Relaxed structures: amorphous SiO2/HfO2 with an oxide layer of 50% Ac and 50% Ce

Each slab has the added oxide between SiO2 below and HfO2 above. Learned potentials melted, quenched and relaxed it. DFT then relaxed only its middle, for up to 12 steps.

A slab (Ac4Ce4Hf24O110Si24), relaxed in r2SCAN:
166
Lattice="10.5 0 0 0 10.5 0 0 0 30" pbc="T T F"
O 3.78 10.468 5.341
O 1.109 0.936 5.419
O 9.047 0.356 5.63
O 6.567 9.819 5.599
O 8.426 7.992 5.758
Si 2.573 0.771 6.1
Si 8.095 9.594 6.132
Si 10.237 1.318 6.254
O 10.096 2.97 6.265
O 6.473 6.124 6.256
Si 5.128 10.182 6.265
O 3.135 2.263 6.439
O 8.878 5.301 6.503
Si 7.968 6.648 6.614
O 5.051 3.951 6.784
O 5.435 1.147 6.947
O 4.681 8.892 7.15
Si 4.541 2.48 7.235
Si 9.962 4.317 7.227
Si 5.628 5.337 7.407
O 0.673 5.413 7.506
O 2.347 10.496 7.536
O 8.275 9.634 7.744
O 10.433 0.871 7.809
O 2.32 7.533 7.925
O 4.578 6.407 8.015
O 7.896 7.128 8.183
Si 3.906 7.888 8.164
Si 0.96 6.769 8.4
O 10.276 7.886 8.388
Si 1.273 0.52 8.64
O 6.603 4.826 8.606
O 9.624 3.639 8.674
Si 8.754 8.41 8.696
O 4.354 2.448 8.841
O 1.867 1.804 9.414
O 4.201 8.451 9.646
O 2.582 4.24 9.678
O 0.858 9.94 9.77
Si 3.146 2.705 9.906
O 0.969 6.299 9.915
Si 6.797 4.25 10.114
O 8.471 8.756 10.249
O 6.607 2.647 10.281
Si 9.562 3.51 10.279
O 9.269 1.993 10.708
O 8.335 4.526 10.677
Si 1.619 5.048 10.66
O 5.832 5.061 11.138
Si 4.286 9.237 11.068
O 3.035 10.266 11.129
Ce 7.463 0.897 11.164
O 0.334 4.128 11.161
Si 1.486 9.821 11.26
O 5.641 10.062 11.334
O 3.596 2.594 11.412
Si 8.232 8.2 11.806
O 1.379 8.283 11.77
O 2.382 5.748 11.897
O 6.755 7.479 11.868
O 3.881 8.118 12.221
O 0.743 0.277 12.296
Si 6.204 6.035 12.4
O 9.295 7.149 12.405
Si 2.461 7.294 12.467
O 8.125 9.614 12.595
O 7.302 1.869 13.198
O 7.387 5.325 13.255
O 4.92 6.106 13.319
Ce 9.433 5.258 13.498
Ac 4.41 3.029 13.56
O 9.978 1.959 13.674
Si 0.765 0.983 13.753
O 2.203 7.032 14.034
O 2.138 1.796 14.082
O 4.518 0.6 14.29
Si 8.498 2.063 14.335
Ac 6.468 9.839 14.54
O 8.578 3.548 14.966
Hf 4.036 6.851 15.027
O 0.858 10.35 14.951
O 3.957 4.836 15.227
Hf 2.906 0.173 15.328
O 8.301 0.825 15.328
O 9.978 5.89 15.358
O 5.802 7.69 15.558
O 3.19 8.777 15.595
O 5.222 2.701 16.161
Ac 1.055 7.685 16.575
O 6.823 5.24 16.657
O 6.139 0.305 16.97
O 3.414 6.52 17.04
O 3.469 0.894 17.098
Hf 4.404 4.389 17.092
Ce 8.789 4.632 17.059
O 8.283 8.024 17.117
Si 5.049 1.447 17.19
Hf 6.561 7.141 17.369
O 2.774 3.568 17.508
Ac 8.658 0.184 17.661
O 9.221 2.806 17.811
O 10.43 6.008 18.392
O 10.393 8.997 18.355
O 0.757 0.967 18.508
O 5.43 8.413 18.524
O 4.918 2.221 18.644
O 5.178 5.608 18.635
Hf 2.401 2.065 18.824
O 2.346 8.535 18.85
Hf 3.747 7.183 19.024
O 7.621 6.329 19.108
Hf 9.197 7.599 19.198
O 7.687 1.24 19.614
O 1.285 3.426 19.715
O 7.938 9.036 19.803
Hf 1.204 9.909 19.902
Ce 9.662 2.331 20.048
O 2.681 5.932 20.034
O 7.401 3.766 20.053
O 2.663 0.63 20.197
Hf 0.85 5.406 20.258
Hf 6.098 2.188 20.351
Hf 6.267 5.336 20.376
Hf 6.097 9.122 20.357
O 5.271 0.343 20.808
O 10.135 0.336 20.832
O 10.294 7.233 20.789
O 5.099 7.343 20.799
O 4.961 3.873 20.862
O 9.822 4.193 20.937
O 0.963 2.128 22.484
O 6.216 2.128 22.49
O 0.966 5.624 22.482
O 6.215 5.63 22.491
O 0.965 9.125 22.484
O 6.219 9.125 22.488
O 3.691 2.131 22.686
O 8.936 2.129 22.678
O 3.689 5.632 22.684
O 8.939 5.632 22.677
O 3.688 9.133 22.686
O 8.94 9.129 22.678
Hf 4.804 0.381 22.977
Hf 10.054 0.381 22.966
Hf 4.805 3.883 22.975
Hf 10.053 3.88 22.964
Hf 4.803 7.383 22.976
Hf 10.055 7.38 22.965
Hf 2.217 2.13 24.07
Hf 7.47 2.128 24.072
Hf 2.217 5.628 24.07
Hf 7.472 5.63 24.072
Hf 2.215 9.129 24.072
Hf 7.473 9.127 24.072
O 0.924 0.38 24.439
O 6.178 0.379 24.447
O 0.923 3.88 24.438
O 6.177 3.882 24.447
O 0.923 7.38 24.439
O 6.177 7.385 24.446
O 3.364 0.381 24.501
O 8.62 0.379 24.493
O 3.365 3.88 24.498
O 8.618 3.88 24.49
O 3.363 7.38 24.499
O 8.62 7.378 24.495

A slab (Ac4Ce4Hf24O110Si24), relaxed in r2SCAN:
166
Lattice="10.5 0 0 0 10.5 0 0 0 30" pbc="T T F"
O 0.8 4.905 5.418
O 2.121 7.28 5.402
O 3.674 9.359 5.707
O 4.831 1.484 5.811
O 0.813 2.128 5.763
O 10.127 7.461 5.773
O 3.021 3.514 5.878
Si 0.868 6.426 5.985
O 6.137 9.443 6.042
Si 1.425 3.586 6.166
O 0.05 10.174 6.176
Si 4.831 10.38 6.285
Si 3.241 7.932 6.373
Si 4.372 2.923 6.567
O 5.405 4.219 6.551
O 4.287 6.705 6.558
Si 9.913 8.779 6.726
O 6.742 6.724 6.794
Si 0.687 0.964 6.913
Si 6.857 8.357 7.038
O 8.355 8.876 6.956
Si 5.452 5.758 7.165
O 1.055 6.288 7.604
O 2.126 0.716 7.656
O 1.073 3.748 7.741
O 2.691 8.242 7.891
O 4.603 10.493 7.878
O 10.264 1.556 8.137
O 4.023 2.496 8.11
O 0.096 8.623 8.189
Si 3.498 0.993 8.508
Si 1.317 7.613 8.494
O 6.269 8.581 8.524
O 5.309 5.519 8.771
Si 0.381 2.865 8.896
O 3.364 6.717 9.847
O 9.785 3.504 9.882
O 3.311 0.555 10.043
O 1.47 2.279 10.013
Si 6.737 8.527 10.05
O 1.047 7.352 10.054
Si 4.855 6.25 10.178
O 8.132 7.746 10.278
O 6.889 10.059 10.601
O 5.601 7.602 10.74
Si 1.993 1.016 10.9
Si 2.16 6.58 10.936
O 1.902 4.978 11.076
O 9.586 5.709 11.103
O 1.116 10.161 11.15
Si 9.413 4.131 11.333
O 5.201 2.719 11.419
O 4.755 5.256 11.441
O 7.842 3.743 11.606
Si 8.821 7.045 11.572
O 9.233 0.164 11.889
Si 7.623 0.048 11.967
Ce 3.335 3.719 11.958
O 9.885 8.129 12.143
Si 6.567 2.939 12.223
Si 10.455 9.646 12.234
O 2.551 1.54 12.311
O 2.477 7.33 12.303
O 7.077 1.43 12.573
O 10.261 3.68 12.677
O 7.771 6.537 12.693
O 7.236 9.384 12.994
Ac 3.15 9.344 13.161
O 6.214 3.616 13.688
O 0.684 9.658 13.666
O 2.112 4.493 13.857
Si 0.486 4.35 14.033
O 10.139 5.727 14.317
Ce 7.765 5.403 14.49
Si 6.758 9.271 14.525
O 5.162 9.055 14.578
O 7.588 7.963 15.063
O 2.804 7.997 15.215
O 7.172 0.158 15.323
O 0.305 3.482 15.409
Ce 6.032 2.277 15.611
O 6.081 5.868 15.564
Ac 0.051 7.966 15.58
Ac 3.462 5.511 15.838
O 8.066 3.426 15.889
O 4.1 0.669 16.107
O 4.182 3.228 16.495
Ce 3.852 9.082 16.707
O 1.299 9.816 16.66
O 9.571 1.012 16.777
Hf 6.911 7.371 16.929
Hf 9.674 3.077 16.976
O 8.498 6.047 16.992
O 1.483 6.444 17.022
O 8.66 8.738 17.237
O 6.067 9.214 17.23
Hf 7.742 10.45 17.391
Si 0.474 0.412 17.482
O 1.327 1.83 17.549
O 6.589 1.818 17.466
O 4.819 6.957 17.481
Hf 3.36 1.717 17.652
O 10.384 4.609 18.524
O 3.45 10.332 18.595
O 6.687 4.834 18.799
O 3.243 5.189 18.89
Hf 1.363 6.178 18.942
O 10.422 10.288 18.86
Hf 8.543 5.766 19.024
O 9.073 2.559 19.057
O 7.126 7.317 19.183
O 7.118 0.107 19.277
O 4.247 2.496 19.293
Hf 5.149 6.062 19.315
O 10.033 7.118 19.549
O 2.001 7.938 19.612
Ac 6.686 2.582 19.959
O 1.589 2.467 20.237
O 4.849 7.816 20.249
Hf 10.383 3.434 20.328
Hf 10.468 8.974 20.317
Hf 3.129 3.719 20.414
Hf 6.697 9.036 20.379
Hf 3.344 9.289 20.351
O 8.721 4.726 20.799
O 1.421 4.969 20.79
O 4.935 4.749 20.888
O 8.624 9.525 20.944
O 5.106 10.24 20.945
O 1.579 10.055 20.978
O 3.316 3.56 22.514
O 6.813 3.562 22.516
O 10.315 3.556 22.518
O 3.315 8.808 22.53
O 6.813 8.809 22.53
O 10.314 8.805 22.529
O 3.315 0.834 22.717
O 6.818 0.834 22.72
O 10.316 0.829 22.722
O 3.315 6.086 22.715
O 6.82 6.086 22.72
O 10.317 6.084 22.715
Hf 1.566 4.971 23
Hf 5.066 4.974 23
Hf 8.568 4.972 23.003
Hf 1.567 10.219 23.013
Hf 5.066 10.221 23.013
Hf 8.565 10.219 23.015
Hf 3.317 2.31 24.099
Hf 6.816 2.31 24.101
Hf 10.317 2.305 24.102
Hf 3.316 7.553 24.109
Hf 6.818 7.555 24.111
Hf 10.318 7.552 24.109
O 1.566 1.162 24.532
O 5.066 1.163 24.53
O 8.566 1.16 24.535
O 1.569 3.6 24.471
O 5.062 3.602 24.471
O 8.562 3.598 24.473
O 1.565 6.406 24.531
O 5.066 6.407 24.529
O 8.571 6.405 24.534
O 1.566 8.847 24.485
O 5.065 8.847 24.485
O 8.561 8.846 24.487

A slab (Ac4Ce4Hf24O110Si24), relaxed in r2SCAN:
166
Lattice="10.5 0 0 0 10.5 0 0 0 30" pbc="T T F"
O 8.537 1.519 5.364
O 7.627 9.33 5.401
O 7.318 6.586 5.466
O 8.149 4.062 5.639
O 9.685 7.836 5.596
O 0.241 3.421 5.707
O 1.026 5.926 5.87
Si 9.214 2.897 6.023
O 5.529 4.662 6.011
Si 8.112 7.9 6.031
Si 7.677 0.293 6.095
Si 7.079 5.138 6.201
O 2.837 4.144 6.258
Si 0.442 7.311 6.449
O 6.146 0.677 6.528
Si 1.261 4.443 6.508
O 1.574 8.473 6.715
Si 4.309 4.074 6.937
O 4.557 2.524 7.249
O 8.451 0.153 7.513
O 9.367 2.627 7.621
O 7.882 7.853 7.652
Si 5.653 1.527 7.848
O 7.405 5.312 7.792
O 10.353 6.924 7.9
O 3.285 7.091 8.013
O 0.984 4.418 8.128
Si 2.449 8.462 8.098
Si 8.473 1.536 8.381
O 4.376 4.827 8.371
O 3.362 9.729 8.446
O 7.002 2.208 8.451
Si 7.291 6.694 8.641
O 5.745 7.101 8.789
Si 0.259 5.692 8.887
Si 4.351 6.326 8.947
O 5.154 0.747 9.13
O 1.384 8.27 9.306
O 9.239 1.44 9.787
Si 4.192 10.18 9.849
O 7.887 6.55 10.085
O 10.388 5.651 10.376
O 3.879 6.074 10.475
O 5.165 9.041 10.529
Si 0.944 8.758 10.784
O 0.468 10.311 10.771
O 3.287 0.27 11.001
Si 10.314 1.296 10.997
O 1.052 2.379 11.061
O 6.058 4.765 11.107
O 10.038 8.011 11.211
O 3.484 3.535 11.281
Si 4.428 4.866 11.435
Si 7.122 5.973 11.414
O 2.129 8.453 11.784
Si 9.85 6.575 12.038
Si 5.793 8.76 12.024
Si 2.272 2.758 12.08
O 6.292 7.176 12.088
O 8.482 5.523 12.204
O 9.502 1.243 12.369
O 7.114 9.618 12.36
O 0.763 6.056 12.65
Hf 2.74 10.006 12.915
O 4.361 5.303 12.954
Ce 9.217 9.676 13.047
O 2.722 1.582 13.098
O 4.618 9.011 13.135
O 1.714 3.746 13.29
O 9.245 7.448 13.416
O 0.762 9.768 13.655
Si 1.283 5.183 13.87
Si 4.263 5.25 14.56
O 2.633 5.749 14.681
O 0.179 5.112 15.042
O 2.97 10.139 14.951
O 4.497 3.716 15.071
O 5.313 6.273 15.203
Ac 8.204 6.161 15.305
O 8.998 10.032 15.364
Ce 2.611 2.257 15.522
O 6.415 0.182 15.659
Ac 4.726 8.716 15.738
O 0.95 1.558 16.172
Ac 0.877 9.642 16.223
Si 7.657 9.825 16.234
O 7.258 8.234 16.316
Ac 6.152 2.485 16.589
O 10.051 7.457 16.705
O 8.046 4.234 16.822
Ce 1.323 5.956 16.871
O 3.872 1.243 16.972
O 2.734 7.75 16.99
O 2.652 4.34 17.078
O 7.821 10.238 17.81
O 10.16 5.734 18.64
O 7.532 6.118 18.643
Ce 8.809 7.83 18.622
O 7.449 2.472 18.705
O 4.879 2.837 18.73
O 4.789 9.489 18.662
O 2.236 9.722 18.697
O 9.968 2.583 18.842
Hf 8.599 4.283 18.794
O 4.697 6.149 18.807
O 10.092 9.776 18.762
O 2.305 2.573 18.912
O 2.199 6.108 18.931
Hf 3.408 0.891 18.975
Hf 3.344 7.88 19.046
Hf 3.378 4.35 19.108
Hf 8.784 0.939 19.168
O 7.152 8.066 20.146
Hf 6.092 6.167 20.215
Hf 6.087 2.647 20.324
Hf 5.91 9.611 20.342
O 7.2 0.706 20.426
Hf 0.845 2.62 20.364
O 7.192 4.371 20.352
Hf 0.732 6.031 20.398
Hf 0.879 9.652 20.352
O 1.942 7.915 20.526
O 1.949 0.84 20.601
O 1.966 4.348 20.621
O 4.65 0.901 20.661
O 9.909 7.764 20.658
O 9.924 0.848 20.839
O 4.697 4.353 20.781
O 9.908 4.362 20.8
O 4.658 7.886 20.775
O 5.799 2.605 22.432
O 5.797 6.109 22.435
O 5.796 9.615 22.431
O 0.551 2.6 22.453
O 0.55 6.104 22.456
O 0.551 9.607 22.454
O 3.269 2.607 22.636
O 8.524 2.602 22.64
O 3.267 6.108 22.633
O 8.524 6.105 22.643
O 3.267 9.608 22.634
O 8.523 9.604 22.638
Hf 4.386 0.858 22.915
Hf 9.642 0.853 22.935
Hf 4.385 4.358 22.916
Hf 9.639 4.353 22.938
Hf 4.384 7.859 22.914
Hf 9.64 7.856 22.937
Hf 1.806 2.604 24.035
Hf 7.047 2.603 24.021
Hf 1.806 6.106 24.035
Hf 7.047 6.106 24.022
Hf 1.806 9.606 24.036
Hf 7.047 9.607 24.02
O 0.51 0.857 24.412
O 5.754 0.862 24.392
O 0.509 4.355 24.412
O 5.753 4.36 24.389
O 0.51 7.857 24.412
O 5.754 7.865 24.385
O 2.955 0.855 24.452
O 8.197 0.852 24.454
O 2.953 4.357 24.45
O 8.193 4.353 24.453
O 2.954 7.856 24.451
O 8.194 7.856 24.455

A slab (Ac4Ce4Hf24O110Si24), relaxed in r2SCAN:
166
Lattice="10.5 0 0 0 10.5 0 0 0 30" pbc="T T F"
O 0.289 7.352 5.43
O 8.168 8.371 5.429
O 7.539 0.433 5.589
O 8.546 5.795 5.638
O 2.95 8.216 5.635
O 5.524 9.154 5.56
O 7.878 3.098 5.964
Si 9.219 7.242 5.963
Si 7.068 9.426 6.03
O 3.415 0.221 6.291
O 10.325 4.081 6.335
Si 4.06 9.236 6.29
O 9.895 1.526 6.357
Si 1.636 7.568 6.357
Si 8.265 1.59 6.466
O 1.94 2.366 6.484
Si 8.732 4.411 6.457
Si 0.412 2.685 6.9
O 2.099 6.208 7.13
Si 2.875 1.327 7.335
O 1.203 8.597 7.546
O 9.375 7.399 7.581
O 7.112 9.356 7.662
O 4.313 8.902 7.841
O 7.849 1.303 8.044
O 4.19 2.051 7.981
O 8.316 4.594 8.001
Si 10.303 8.498 8.344
O 9.588 9.929 8.294
O 1.874 0.763 8.525
O 0.317 2.795 8.529
O 5.764 4.244 8.53
O 3.12 4.274 8.555
Si 2.657 5.803 8.604
Si 8.041 10.284 8.63
Si 4.426 3.384 8.883
O 3.954 6.67 9.06
Si 7.246 4.489 9.208
Si 4.094 8.26 9.276
Si 0.989 1.718 9.556
O 1.444 5.819 9.679
O 0.115 8.062 9.861
O 7.289 5.862 10.077
O 2.77 8.782 10.075
O 7.605 10.432 10.152
O 7.726 3.405 10.322
O 5.309 8.611 10.278
O 10.411 0.795 10.418
O 4.529 2.954 10.429
O 1.649 2.587 10.739
Si 0.581 6.739 10.661
O 8.211 8.062 10.741
O 4.49 0.448 11.212
O 9.762 5.953 11.197
Si 8.178 6.527 11.262
Si 7.867 9.466 11.395
Si 5.035 9.504 11.614
Si 4.852 1.974 11.662
Si 2.368 8.675 11.653
Si 0.018 0.21 11.938
Si 7.268 3.29 11.908
O 1.589 7.25 11.863
O 6.465 1.873 11.952
O 1.335 9.806 12.07
O 6.195 4.427 12.323
O 6.516 9.475 12.324
O 9.109 9.934 12.334
Ce 0.356 3.352 12.378
O 3.813 8.755 12.434
O 8.595 3.352 12.842
O 7.688 6.586 12.782
O 0.15 1.35 13.044
O 4.087 2.415 13.007
O 1.244 4.907 13.193
Ce 5.955 5.809 13.983
O 4.798 0.292 14.311
Hf 2.082 6.19 14.449
Si 4.701 1.94 14.498
O 2.191 8.18 14.514
O 5.485 7.885 14.578
O 6.136 2.606 14.781
O 3.855 5.567 14.88
Ac 7.229 9.671 14.901
O 0.465 2.89 15.288
Hf 3.942 9.093 15.263
O 3.572 2.42 15.564
Ac 8.499 3.065 15.598
O 6.938 5.36 15.823
O 1.141 6.069 16.12
O 8.419 7.977 16.155
O 2.773 10.485 16.31
O 8.071 0.818 16.397
Hf 1.801 2.042 16.439
Ac 0.911 8.587 16.736
O 5.487 9.841 16.672
O 3.495 8.032 16.934
O 0.407 0.53 17.058
Hf 7.925 6.456 17.245
O 9.173 4.799 17.251
Ac 4.044 5.655 17.469
O 1.922 3.778 17.753
Hf 0.507 5.22 18.039
Ce 4.195 10.476 18.203
O 6.189 6.78 18.309
O 9.664 7.026 18.398
Ce 7.619 0.593 18.473
O 5.759 1.799 18.499
O 2.353 1.484 18.589
O 9.4 2.046 18.643
O 2.02 6.512 18.629
Hf 0.449 0.594 19.014
O 1.442 9.3 19.077
O 6.462 9.521 19.266
O 9.349 9.85 19.443
O 4.133 4.086 19.504
O 7.411 4.185 19.811
O 0.32 4.308 19.832
O 4.03 9.055 19.777
Hf 2.47 2.982 19.971
Hf 5.788 7.835 20.033
Hf 5.772 2.996 20.112
Hf 2.412 7.821 20.1
Hf 9.382 7.995 20.137
Hf 9.106 3.258 20.194
O 7.556 1.731 20.617
O 0.689 1.776 20.635
O 4.115 6.744 20.602
O 7.649 7.147 20.622
O 4.029 1.808 20.656
O 0.563 7.144 20.718
O 2.337 2.936 22.266
O 5.834 2.933 22.264
O 9.337 2.931 22.264
O 2.33 8.184 22.26
O 5.836 8.182 22.262
O 9.339 8.181 22.262
O 2.337 0.41 22.457
O 5.836 0.406 22.454
O 9.336 0.405 22.453
O 2.335 5.658 22.455
O 5.837 5.656 22.456
O 9.336 5.653 22.451
Hf 0.587 1.526 22.747
Hf 4.087 1.527 22.748
Hf 7.587 1.524 22.746
Hf 0.585 6.775 22.744
Hf 4.086 6.774 22.743
Hf 7.588 6.773 22.744
Hf 2.335 4.19 23.848
Hf 5.836 4.188 23.847
Hf 9.336 4.189 23.846
Hf 2.334 9.438 23.844
Hf 5.835 9.439 23.844
Hf 9.336 9.438 23.845
O 0.586 2.898 24.22
O 4.087 2.899 24.221
O 7.586 2.897 24.216
O 0.586 8.147 24.218
O 4.082 8.148 24.211
O 7.588 8.147 24.214
O 0.585 0.089 24.274
O 4.086 0.089 24.273
O 7.585 0.088 24.273
O 0.584 5.34 24.273
O 4.085 5.34 24.273
O 7.587 5.339 24.274

A slab (Ac4Ce4Hf24O110Si24), relaxed in r2SCAN:
166
Lattice="10.5 0 0 0 10.5 0 0 0 30" pbc="T T F"
O 8.62 4.161 5.349
O 5.714 4.137 5.541
O 0.747 5.16 5.507
O 2.702 7.331 5.634
O 5.277 7.773 5.821
O 3.892 2.138 5.969
Si 7.195 4.681 6.019
O 7.341 6.293 5.958
O 3.81 9.864 6.146
Si 10.064 4.243 6.168
Si 2.022 5.938 6.223
O 3.202 4.806 6.257
Si 4.367 3.67 6.391
Si 3.845 8.242 6.388
O 0.061 2.708 6.518
O 7.486 8.92 6.607
Si 6.628 7.547 6.674
O 9.301 0.423 6.787
Si 3.911 0.792 6.927
Si 8.727 9.537 7.438
O 9.757 8.275 7.52
Si 9.943 1.676 7.642
O 7.202 4.192 7.557
O 9.688 4.899 7.62
O 1.394 6.51 7.606
O 2.667 0.768 7.937
O 5.21 1.019 7.923
O 4.679 3.568 7.981
O 3.847 7.892 7.992
O 6.277 7.185 8.241
Si 0.535 7.675 8.327
Si 8.517 4.153 8.477
O 8.979 2.593 8.593
O 1.433 8.998 8.57
O 0.371 0.977 8.773
Si 5.148 2.332 8.909
O 8.257 10.079 8.888
Si 1.675 0.043 8.974
Si 4.896 7.31 9.099
O 4.648 5.811 9.69
O 6.506 2.579 9.775
O 0.036 7.445 9.907
O 3.963 2.02 9.973
O 8.215 4.51 10.007
O 4.898 8.405 10.248
O 2.002 0.084 10.528
Si 7.967 9.841 10.477
Si 7.604 3.207 10.838
O 7.552 8.33 10.903
O 9.577 9.824 10.989
Si 3.938 5.585 11.143
O 2.763 6.655 11.215
O 6.964 0.312 11.291
O 8.9 2.33 11.339
Si 10.392 8.366 11.253
Si 3.695 2.442 11.508
O 3.582 4.054 11.451
Ce 3.356 8.747 11.668
Ce 0.284 1.342 11.852
O 2.235 2.068 12.136
O 6.742 3.704 12.136
O 7.638 6.001 12.085
O 1.133 8.829 12.146
O 5.033 5.878 12.342
Si 7.897 7.559 12.284
O 4.897 1.788 12.369
O 9.537 7.61 12.419
Si 5.902 0.498 12.606
O 4.892 9.74 12.678
Si 6.442 5.164 12.764
O 10.168 0.217 13.695
O 3.21 7.695 13.683
O 7.256 7.994 13.684
O 6.704 0.597 13.972
O 0.293 2.589 14.228
O 6.473 5.414 14.352
Ac 0.822 8.652 14.634
Si 10.272 1.255 14.956
Ce 4.378 6.891 15.111
Hf 7.872 6.69 15.284
O 3.892 4.847 15.641
O 9.084 8.232 15.586
O 3.251 9.481 15.617
O 1.774 6.744 15.738
O 8.879 1.389 15.799
Ac 1.441 4.137 15.786
O 9.013 5.092 15.799
Ac 7.25 9.947 15.918
O 0.702 0.46 16.098
O 6.577 3.12 16.192
O 3.186 2.297 16.257
O 6.38 7.446 16.293
Hf 8.459 3.411 16.729
Hf 4.801 3.454 16.824
Ce 3.088 0.27 17.037
O 10.431 2.867 17.144
Si 2.093 7.057 17.306
O 3.709 7.098 17.373
O 1.533 8.494 17.848
Hf 10.075 1.034 17.961
O 1.404 5.724 17.956
O 8.182 1.898 18.229
O 4.97 9.802 18.228
O 8.91 9.851 18.156
O 4.801 2.004 18.394
O 5.048 4.669 18.414
O 8.486 4.436 18.566
O 1.481 0.473 18.843
O 1.863 3.394 19.153
Ac 4.941 7.284 19.412
O 7.405 7.338 19.48
O 10.01 7.349 19.808
Hf 5.11 0.423 19.855
Hf 1.616 5.254 19.872
Hf 8.629 5.864 19.948
Hf 1.524 8.838 19.897
Hf 8.594 8.962 19.878
O 10.069 1.887 19.961
Hf 8.262 2.822 19.983
Hf 4.952 3.418 19.992
O 2.482 7.094 19.957
Hf 1.649 1.912 20.316
O 6.478 1.993 20.331
O 3.329 9.705 20.483
O 6.792 9.826 20.508
O 3.643 1.816 20.563
O 6.939 4.598 20.577
O 3.469 4.746 20.623
O 10.266 4.719 20.597
O 10.352 9.786 20.614
O 1.572 3.242 22.183
O 5.07 3.247 22.18
O 8.579 3.242 22.183
O 1.575 8.491 22.191
O 5.074 8.496 22.188
O 8.583 8.491 22.191
O 1.571 0.519 22.386
O 5.072 0.521 22.38
O 8.575 0.518 22.385
O 1.573 5.77 22.384
O 5.075 5.774 22.376
O 8.575 5.771 22.38
Hf 3.324 4.659 22.664
Hf 6.824 4.66 22.663
Hf 10.324 4.657 22.668
Hf 3.321 9.908 22.673
Hf 6.822 9.909 22.672
Hf 10.324 9.905 22.677
Hf 1.571 1.997 23.771
Hf 5.071 1.997 23.765
Hf 8.573 1.994 23.769
Hf 1.575 7.242 23.775
Hf 5.076 7.244 23.77
Hf 8.577 7.241 23.774
O 3.321 3.292 24.139
O 6.821 3.291 24.135
O 10.322 3.29 24.144
O 3.323 8.54 24.147
O 6.826 8.539 24.144
O 10.321 0.849 24.199
O 3.322 0.851 24.195
O 6.82 0.851 24.193
O 3.328 6.097 24.192
O 6.824 6.097 24.191
O 10.323 6.096 24.196
O 10.327 8.538 24.153
